Relaxed surfaces of HfAs2 (Pnma)

Miller indices refer to the conventional cell with roughly a = 6.8 Å, b = 3.7 Å, c = 8.9 Å. A slab's termination, or an adsorbate's site, needn't be the most stable one. Unless it was free, the lattice is the bulk crystal's, which may come from another functional.

A (210) slab with N added as an adsorbate (As24Hf12N), relaxed in RPBE with the first 20 atoms held:
37
Lattice="9.0904 0 0 0 10.1595 0 0 0 21.1025" pbc="T T F"
As 0.347 4.774 6.459
As 4.198 9.854 6.459
As 4.958 2.058 6.622
As 8.677 7.138 6.622
Hf 7.7 2.659 6.752
As 5.965 4.896 6.781
Hf 5.935 7.738 6.752
As 7.67 9.975 6.781
As 1.343 1.96 6.886
As 3.202 7.04 6.886
Hf 3.064 4.188 7.295
Hf 1.481 9.268 7.295
Hf 5.897 0.42 8.912
Hf 7.739 5.5 8.912
As 4.103 2.48 9.331
As 7.674 2.647 9.321
As 4.987 4.93 9.271
As 0.442 7.559 9.331
As 5.961 7.726 9.321
As 8.648 10.009 9.271
As 1.402 4.743 9.308
As 3.135 9.819 9.303
Hf 1.364 1.89 9.677
Hf 3.189 6.967 9.666
Hf 5.976 3.153 11.318
Hf 7.648 8.403 11.346
As 5.895 0.38 11.746
As 1.416 7.595 11.844
As 3.08 2.436 11.857
Hf 1.312 4.751 11.864
Hf 3.23 9.793 11.866
As 0.471 0.291 12.02
As 4.025 5.147 11.993
As 7.553 5.378 11.993
As 8.738 2.619 12.118
As 4.779 7.407 12.444
N 6.656 7.096 12.577

A (210) slab with N added as an adsorbate (As24Hf12N), relaxed in RPBE with the first 20 atoms held:
37
Lattice="9.0904 0 0 0 10.1595 0 0 0 21.1025" pbc="T T F"
As 0.347 4.774 6.459
As 4.198 9.854 6.459
As 4.958 2.058 6.622
As 8.677 7.138 6.622
Hf 7.7 2.659 6.752
As 5.965 4.896 6.781
Hf 5.935 7.738 6.752
As 7.67 9.975 6.781
As 1.343 1.96 6.886
As 3.202 7.04 6.886
Hf 3.064 4.188 7.295
Hf 1.481 9.268 7.295
Hf 5.897 0.42 8.912
Hf 7.739 5.5 8.912
As 4.103 2.48 9.331
As 7.674 2.647 9.321
As 4.987 4.93 9.271
As 0.442 7.559 9.331
As 5.961 7.726 9.321
As 8.648 10.009 9.271
As 1.432 4.799 9.307
As 3.13 9.866 9.351
Hf 3.201 7.034 9.702
Hf 1.351 1.953 9.812
Hf 6.053 3.277 11.274
Hf 7.509 8.354 11.347
As 7.692 5.461 11.736
As 5.881 0.511 11.779
N 0.655 2.674 11.767
Hf 1.455 4.724 11.879
Hf 3.192 9.772 11.934
As 4.152 5.334 11.974
As 1.53 7.567 12.046
As 4.901 7.675 12.254
As 0.499 9.832 12.279
As 2.565 2.315 12.394
As 8.371 3.32 12.993
